Relaxed structures from a DFT study of H2 adsorbed on Si-terminated tetragonal MoSi2(112) precovered with 16.9 Si per nm²

They can include metastable forms and reference structures, such as a clean host or a free molecule. Learned potentials proposed many of the starting structures, and made any amorphous part.

A slab (H2Mo24Si81), relaxed in rev-vdW-DF2 with the first 48 atoms held:
107
Lattice="12.8556 0 0 -3.222 9.6417 0 0 0 27.5" pbc="T T F"
Si 3.178 3.18 6
Si 9.606 3.18 6
Si -0.039 6.394 6
Si 6.389 6.394 6
Si 3.172 9.608 6
Si 9.6 9.608 6
Si 5.609 2.397 6.673
Si 12.036 2.397 6.673
Si 2.392 5.611 6.673
Si 8.82 5.611 6.673
Si -0.825 8.825 6.673
Si 5.603 8.825 6.673
Mo 1.581 1.583 7.321
Mo 8.009 1.583 7.321
Mo 4.793 4.797 7.321
Mo 11.22 4.797 7.321
Mo 1.576 8.011 7.321
Mo 8.004 8.011 7.321
Si 3.982 0.769 7.968
Si 10.41 0.769 7.968
Si 0.765 3.983 7.968
Si 7.193 3.983 7.968
Si 3.977 7.197 7.968
Si 10.404 7.197 7.968
Si 3.196 3.199 8.641
Si 9.624 3.199 8.641
Si -0.02 6.413 8.641
Si 6.407 6.413 8.641
Si 3.191 9.627 8.641
Si 9.619 9.627 8.641
Mo 5.597 2.385 9.289
Mo 12.024 2.385 9.289
Mo 2.38 5.599 9.289
Mo 8.808 5.599 9.289
Mo -0.836 8.813 9.289
Mo 5.591 8.813 9.289
Si 1.57 1.571 9.937
Si 7.997 1.571 9.937
Si 4.781 4.785 9.937
Si 11.209 4.785 9.937
Si 1.564 7.999 9.937
Si 7.992 7.999 9.937
Si 4 0.787 10.609
Si 10.428 0.787 10.609
Si 0.784 4.001 10.609
Si 7.212 4.001 10.609
Si 3.995 7.215 10.609
Si 10.423 7.215 10.609
Mo 3.184 3.183 11.291
Mo 9.602 3.18 11.284
Mo -0.007 6.389 11.303
Mo 6.41 6.424 11.296
Mo 3.162 9.625 11.271
Mo 9.618 9.632 11.263
Si 5.578 2.409 11.888
Si 12.024 2.415 11.896
Si 2.38 5.606 11.923
Si -0.808 8.784 11.907
Si 5.592 8.823 11.924
Si 8.84 5.58 11.992
Si 1.632 7.972 12.531
Si 8.018 8.084 12.472
Si 1.589 1.595 12.563
Si 7.992 1.599 12.605
Si 4.784 4.824 12.62
Si 11.164 4.782 12.737
Mo 10.404 0.856 13.216
Mo 7.116 3.981 13.212
Mo -2.358 7.247 13.187
Mo 4.014 7.25 13.19
Mo 4.057 0.735 13.306
Mo 0.817 3.959 13.28
Si 6.727 6.407 13.787
Si 3.184 9.551 13.782
Si 9.485 9.575 13.81
Si 3.216 3.143 13.854
Si 9.455 3.198 13.873
Si 0.037 6.385 13.897
Si 11.647 2.915 14.547
Si 2.9 5.372 14.543
Si -1.184 9.349 14.458
Si 5.957 2.159 14.623
Si 5.406 9.45 14.658
Si 8.73 7.35 14.978
Si 1.099 8.348 15.075
Si 1.216 2.54 15.448
Si 6.028 4.645 15.488
Si 11.099 0.086 15.594
Si 5.315 6.942 15.609
Si -1.705 6.55 15.668
Si 3.435 1.574 15.784
Si 8.212 3.844 15.886
Si 0.502 4.9 15.985
Si 3.113 7.602 16.185
Si -0.853 8.626 16.65
Si -0.279 1.323 16.948
Si 6.885 2.099 16.863
Si 11.622 3.512 16.916
Si 2.636 5.346 16.947
Si 4.465 9.521 16.892
Si 4.714 3.264 16.953
Si 9.813 5.14 17.047
Si 6.576 8.356 17.041
Si 8.85 7.366 17.413
Si -2.549 9.151 18.278
H 5.777 5.334 19.216
H 6.439 5.679 19.318

A slab (H2Mo24Si81), relaxed in rev-vdW-DF2 with the first 48 atoms held:
107
Lattice="12.8556 0 0 -3.222 9.6417 0 0 0 27.5" pbc="T T F"
Si 3.178 3.18 6
Si 9.606 3.18 6
Si -0.039 6.394 6
Si 6.389 6.394 6
Si 3.172 9.608 6
Si 9.6 9.608 6
Si 5.609 2.397 6.673
Si 12.036 2.397 6.673
Si 2.392 5.611 6.673
Si 8.82 5.611 6.673
Si -0.825 8.825 6.673
Si 5.603 8.825 6.673
Mo 1.581 1.583 7.321
Mo 8.009 1.583 7.321
Mo 4.793 4.797 7.321
Mo 11.22 4.797 7.321
Mo 1.576 8.011 7.321
Mo 8.004 8.011 7.321
Si 3.982 0.769 7.968
Si 10.41 0.769 7.968
Si 0.765 3.983 7.968
Si 7.193 3.983 7.968
Si 3.977 7.197 7.968
Si 10.404 7.197 7.968
Si 3.196 3.199 8.641
Si 9.624 3.199 8.641
Si -0.02 6.413 8.641
Si 6.407 6.413 8.641
Si 3.191 9.627 8.641
Si 9.619 9.627 8.641
Mo 5.597 2.385 9.289
Mo 12.024 2.385 9.289
Mo 2.38 5.599 9.289
Mo 8.808 5.599 9.289
Mo -0.836 8.813 9.289
Mo 5.591 8.813 9.289
Si 1.57 1.571 9.937
Si 7.997 1.571 9.937
Si 4.781 4.785 9.937
Si 11.209 4.785 9.937
Si 1.564 7.999 9.937
Si 7.992 7.999 9.937
Si 4 0.787 10.609
Si 10.428 0.787 10.609
Si 0.784 4.001 10.609
Si 7.212 4.001 10.609
Si 3.995 7.215 10.609
Si 10.423 7.215 10.609
Mo 3.184 3.183 11.292
Mo 9.602 3.179 11.284
Mo -0.007 6.389 11.303
Mo 6.41 6.424 11.296
Mo 3.162 9.625 11.271
Mo 9.618 9.632 11.262
Si 5.578 2.409 11.888
Si 12.024 2.415 11.897
Si 2.38 5.606 11.922
Si -0.808 8.784 11.909
Si 5.593 8.822 11.924
Si 8.841 5.58 11.992
Si 1.631 7.973 12.532
Si 8.019 8.083 12.472
Si 1.59 1.596 12.563
Si 7.992 1.598 12.606
Si 4.784 4.824 12.622
Si 11.164 4.782 12.737
Mo 10.405 0.855 13.216
Mo 7.117 3.981 13.21
Mo -2.358 7.247 13.187
Mo 4.013 7.251 13.19
Mo 4.058 0.735 13.307
Mo 0.817 3.958 13.281
Si 6.731 6.407 13.787
Si 3.183 9.551 13.781
Si 9.485 9.574 13.808
Si 3.216 3.144 13.854
Si 9.456 3.197 13.872
Si 0.037 6.385 13.897
Si 11.648 2.915 14.548
Si 2.898 5.373 14.542
Si -1.186 9.354 14.462
Si 5.96 2.16 14.623
Si 5.406 9.449 14.655
Si 8.731 7.35 14.98
Si 1.094 8.351 15.077
Si 1.216 2.537 15.45
Si 6.032 4.645 15.486
Si 11.099 0.079 15.594
Si 5.316 6.941 15.605
Si -1.706 6.548 15.668
Si 3.439 1.581 15.789
Si 8.216 3.841 15.884
Si 0.506 4.898 15.988
Si 3.112 7.605 16.173
Si -0.856 8.623 16.652
Si -0.281 1.316 16.948
Si 6.886 2.098 16.861
Si 11.624 3.507 16.918
Si 2.642 5.351 16.945
Si 4.466 9.521 16.886
Si 4.719 3.276 16.958
Si 9.816 5.135 17.046
Si 6.574 8.351 17.044
Si 8.846 7.356 17.416
Si -2.557 9.144 18.281
H 2.173 2.935 19.189
H 1.946 2.26 19.439

A slab (H2Mo24Si81), relaxed in rev-vdW-DF2 with the first 48 atoms held:
107
Lattice="12.8556 0 0 -3.222 9.6417 0 0 0 27.5" pbc="T T F"
Si 3.178 3.18 6
Si 9.606 3.18 6
Si -0.039 6.394 6
Si 6.389 6.394 6
Si 3.172 9.608 6
Si 9.6 9.608 6
Si 5.609 2.397 6.673
Si 12.036 2.397 6.673
Si 2.392 5.611 6.673
Si 8.82 5.611 6.673
Si -0.825 8.825 6.673
Si 5.603 8.825 6.673
Mo 1.581 1.583 7.321
Mo 8.009 1.583 7.321
Mo 4.793 4.797 7.321
Mo 11.22 4.797 7.321
Mo 1.576 8.011 7.321
Mo 8.004 8.011 7.321
Si 3.982 0.769 7.968
Si 10.41 0.769 7.968
Si 0.765 3.983 7.968
Si 7.193 3.983 7.968
Si 3.977 7.197 7.968
Si 10.404 7.197 7.968
Si 3.196 3.199 8.641
Si 9.624 3.199 8.641
Si -0.02 6.413 8.641
Si 6.407 6.413 8.641
Si 3.191 9.627 8.641
Si 9.619 9.627 8.641
Mo 5.597 2.385 9.289
Mo 12.024 2.385 9.289
Mo 2.38 5.599 9.289
Mo 8.808 5.599 9.289
Mo -0.836 8.813 9.289
Mo 5.591 8.813 9.289
Si 1.57 1.571 9.937
Si 7.997 1.571 9.937
Si 4.781 4.785 9.937
Si 11.209 4.785 9.937
Si 1.564 7.999 9.937
Si 7.992 7.999 9.937
Si 4 0.787 10.609
Si 10.428 0.787 10.609
Si 0.784 4.001 10.609
Si 7.212 4.001 10.609
Si 3.995 7.215 10.609
Si 10.423 7.215 10.609
Mo 3.184 3.184 11.292
Mo 9.602 3.179 11.284
Mo -0.007 6.389 11.303
Mo 6.41 6.424 11.297
Mo 3.162 9.624 11.27
Mo 9.618 9.633 11.262
Si 5.578 2.409 11.888
Si 12.025 2.415 11.896
Si 2.38 5.607 11.923
Si -0.808 8.784 11.909
Si 5.593 8.823 11.923
Si 8.841 5.579 11.992
Si 1.631 7.973 12.533
Si 8.019 8.083 12.471
Si 1.59 1.596 12.563
Si 7.992 1.598 12.607
Si 4.785 4.824 12.622
Si 11.164 4.782 12.737
Mo 10.406 0.855 13.215
Mo 7.117 3.981 13.21
Mo -2.358 7.248 13.186
Mo 4.013 7.252 13.194
Mo 4.057 0.735 13.307
Mo 0.817 3.959 13.28
Si 6.733 6.406 13.789
Si 3.182 9.551 13.782
Si 9.485 9.574 13.808
Si 3.216 3.145 13.854
Si 9.457 3.197 13.872
Si 0.037 6.386 13.897
Si 11.649 2.915 14.548
Si 2.898 5.372 14.542
Si -1.187 9.357 14.462
Si 5.961 2.159 14.624
Si 5.408 9.446 14.65
Si 8.732 7.35 14.98
Si 1.087 8.354 15.079
Si 1.217 2.539 15.451
Si 6.033 4.644 15.486
Si 11.098 0.08 15.594
Si 5.32 6.938 15.607
Si -1.707 6.547 15.666
Si 3.44 1.585 15.789
Si 8.217 3.841 15.884
Si 0.507 4.899 15.988
Si 3.112 7.607 16.157
Si -0.861 8.62 16.652
Si -0.282 1.317 16.947
Si 6.888 2.098 16.861
Si 11.625 3.508 16.917
Si 2.643 5.357 16.945
Si 4.466 9.521 16.879
Si 4.721 3.277 16.962
Si 9.816 5.136 17.046
Si 6.573 8.352 17.044
Si 8.847 7.358 17.417
Si -2.556 9.148 18.282
H 2.108 3 19.176
H 1.886 2.337 19.458

A slab (H2Mo24Si81), relaxed in rev-vdW-DF2 with the first 48 atoms held:
107
Lattice="12.8556 0 0 -3.222 9.6417 0 0 0 27.5" pbc="T T F"
Si 3.178 3.18 6
Si 9.606 3.18 6
Si -0.039 6.394 6
Si 6.389 6.394 6
Si 3.172 9.608 6
Si 9.6 9.608 6
Si 5.609 2.397 6.673
Si 12.036 2.397 6.673
Si 2.392 5.611 6.673
Si 8.82 5.611 6.673
Si -0.825 8.825 6.673
Si 5.603 8.825 6.673
Mo 1.581 1.583 7.321
Mo 8.009 1.583 7.321
Mo 4.793 4.797 7.321
Mo 11.22 4.797 7.321
Mo 1.576 8.011 7.321
Mo 8.004 8.011 7.321
Si 3.982 0.769 7.968
Si 10.41 0.769 7.968
Si 0.765 3.983 7.968
Si 7.193 3.983 7.968
Si 3.977 7.197 7.968
Si 10.404 7.197 7.968
Si 3.196 3.199 8.641
Si 9.624 3.199 8.641
Si -0.02 6.413 8.641
Si 6.407 6.413 8.641
Si 3.191 9.627 8.641
Si 9.619 9.627 8.641
Mo 5.597 2.385 9.289
Mo 12.024 2.385 9.289
Mo 2.38 5.599 9.289
Mo 8.808 5.599 9.289
Mo -0.836 8.813 9.289
Mo 5.591 8.813 9.289
Si 1.57 1.571 9.937
Si 7.997 1.571 9.937
Si 4.781 4.785 9.937
Si 11.209 4.785 9.937
Si 1.564 7.999 9.937
Si 7.992 7.999 9.937
Si 4 0.787 10.609
Si 10.428 0.787 10.609
Si 0.784 4.001 10.609
Si 7.212 4.001 10.609
Si 3.995 7.215 10.609
Si 10.423 7.215 10.609
Mo 3.184 3.183 11.292
Mo 9.602 3.179 11.284
Mo -0.007 6.389 11.304
Mo 6.411 6.423 11.295
Mo 3.162 9.625 11.271
Mo 9.618 9.633 11.263
Si 5.577 2.409 11.888
Si 12.023 2.415 11.896
Si 2.38 5.606 11.922
Si -0.808 8.784 11.909
Si 5.593 8.823 11.924
Si 8.84 5.58 11.992
Si 1.632 7.972 12.531
Si 8.019 8.083 12.472
Si 1.59 1.596 12.563
Si 7.992 1.599 12.604
Si 4.785 4.824 12.62
Si 11.163 4.782 12.738
Mo 10.403 0.855 13.217
Mo 7.116 3.982 13.211
Mo -2.358 7.247 13.188
Mo 4.015 7.249 13.186
Mo 4.058 0.735 13.307
Mo 0.817 3.958 13.283
Si 6.727 6.407 13.787
Si 3.183 9.549 13.781
Si 9.485 9.574 13.809
Si 3.218 3.145 13.854
Si 9.453 3.197 13.872
Si 0.038 6.386 13.897
Si 11.645 2.915 14.547
Si 2.9 5.374 14.543
Si -1.184 9.352 14.461
Si 5.962 2.158 14.621
Si 5.404 9.447 14.659
Si 8.729 7.35 14.981
Si 1.101 8.346 15.078
Si 1.214 2.525 15.441
Si 6.03 4.647 15.487
Si 11.097 0.079 15.595
Si 5.309 6.944 15.606
Si -1.705 6.546 15.669
Si 3.439 1.579 15.788
Si 8.213 3.841 15.886
Si 0.503 4.893 15.981
Si 3.11 7.603 16.201
Si -0.854 8.623 16.649
Si -0.278 1.313 16.948
Si 6.88 2.099 16.862
Si 11.624 3.502 16.916
Si 2.639 5.341 16.945
Si 4.466 9.522 16.896
Si 4.711 3.278 16.957
Si 9.816 5.132 17.048
Si 6.575 8.348 17.044
Si 8.851 7.357 17.418
Si -2.548 9.146 18.284
H 0.12 6.059 19.321
H -0.464 6.365 19.685

A slab (H2Mo24Si81), relaxed in rev-vdW-DF2 with the first 48 atoms held:
107
Lattice="12.8556 0 0 -3.222 9.6417 0 0 0 27.5" pbc="T T F"
Si 3.178 3.18 6
Si 9.606 3.18 6
Si -0.039 6.394 6
Si 6.389 6.394 6
Si 3.172 9.608 6
Si 9.6 9.608 6
Si 5.609 2.397 6.673
Si 12.036 2.397 6.673
Si 2.392 5.611 6.673
Si 8.82 5.611 6.673
Si -0.825 8.825 6.673
Si 5.603 8.825 6.673
Mo 1.581 1.583 7.321
Mo 8.009 1.583 7.321
Mo 4.793 4.797 7.321
Mo 11.22 4.797 7.321
Mo 1.576 8.011 7.321
Mo 8.004 8.011 7.321
Si 3.982 0.769 7.968
Si 10.41 0.769 7.968
Si 0.765 3.983 7.968
Si 7.193 3.983 7.968
Si 3.977 7.197 7.968
Si 10.404 7.197 7.968
Si 3.196 3.199 8.641
Si 9.624 3.199 8.641
Si -0.02 6.413 8.641
Si 6.407 6.413 8.641
Si 3.191 9.627 8.641
Si 9.619 9.627 8.641
Mo 5.597 2.385 9.289
Mo 12.024 2.385 9.289
Mo 2.38 5.599 9.289
Mo 8.808 5.599 9.289
Mo -0.836 8.813 9.289
Mo 5.591 8.813 9.289
Si 1.57 1.571 9.937
Si 7.997 1.571 9.937
Si 4.781 4.785 9.937
Si 11.209 4.785 9.937
Si 1.564 7.999 9.937
Si 7.992 7.999 9.937
Si 4 0.787 10.609
Si 10.428 0.787 10.609
Si 0.784 4.001 10.609
Si 7.212 4.001 10.609
Si 3.995 7.215 10.609
Si 10.423 7.215 10.609
Mo 3.184 3.183 11.291
Mo 9.602 3.18 11.284
Mo -0.007 6.389 11.303
Mo 6.41 6.424 11.296
Mo 3.162 9.625 11.271
Mo 9.618 9.632 11.263
Si 5.578 2.409 11.888
Si 12.024 2.415 11.896
Si 2.38 5.606 11.923
Si -0.808 8.784 11.908
Si 5.592 8.823 11.924
Si 8.84 5.58 11.992
Si 1.632 7.972 12.531
Si 8.019 8.084 12.473
Si 1.59 1.595 12.563
Si 7.992 1.599 12.606
Si 4.784 4.824 12.62
Si 11.164 4.782 12.737
Mo 10.404 0.856 13.216
Mo 7.116 3.982 13.212
Mo -2.358 7.247 13.187
Mo 4.014 7.25 13.19
Mo 4.058 0.735 13.306
Mo 0.817 3.958 13.28
Si 6.727 6.407 13.787
Si 3.184 9.551 13.782
Si 9.486 9.575 13.81
Si 3.216 3.144 13.854
Si 9.455 3.198 13.873
Si 0.038 6.385 13.897
Si 11.647 2.915 14.547
Si 2.899 5.373 14.543
Si -1.183 9.349 14.458
Si 5.958 2.159 14.623
Si 5.406 9.45 14.658
Si 8.73 7.349 14.979
Si 1.1 8.347 15.076
Si 1.216 2.539 15.447
Si 6.029 4.646 15.488
Si 11.099 0.086 15.594
Si 5.315 6.942 15.609
Si -1.706 6.548 15.667
Si 3.436 1.575 15.784
Si 8.213 3.843 15.887
Si 0.504 4.898 15.986
Si 3.113 7.602 16.189
Si -0.853 8.624 16.65
Si -0.278 1.321 16.948
Si 6.884 2.098 16.863
Si 11.622 3.51 16.916
Si 2.638 5.344 16.948
Si 4.466 9.522 16.892
Si 4.713 3.267 16.953
Si 9.814 5.138 17.047
Si 6.577 8.355 17.04
Si 8.849 7.364 17.414
Si -2.549 9.148 18.278
H 5.675 5.403 19.221
H 6.325 5.754 19.37
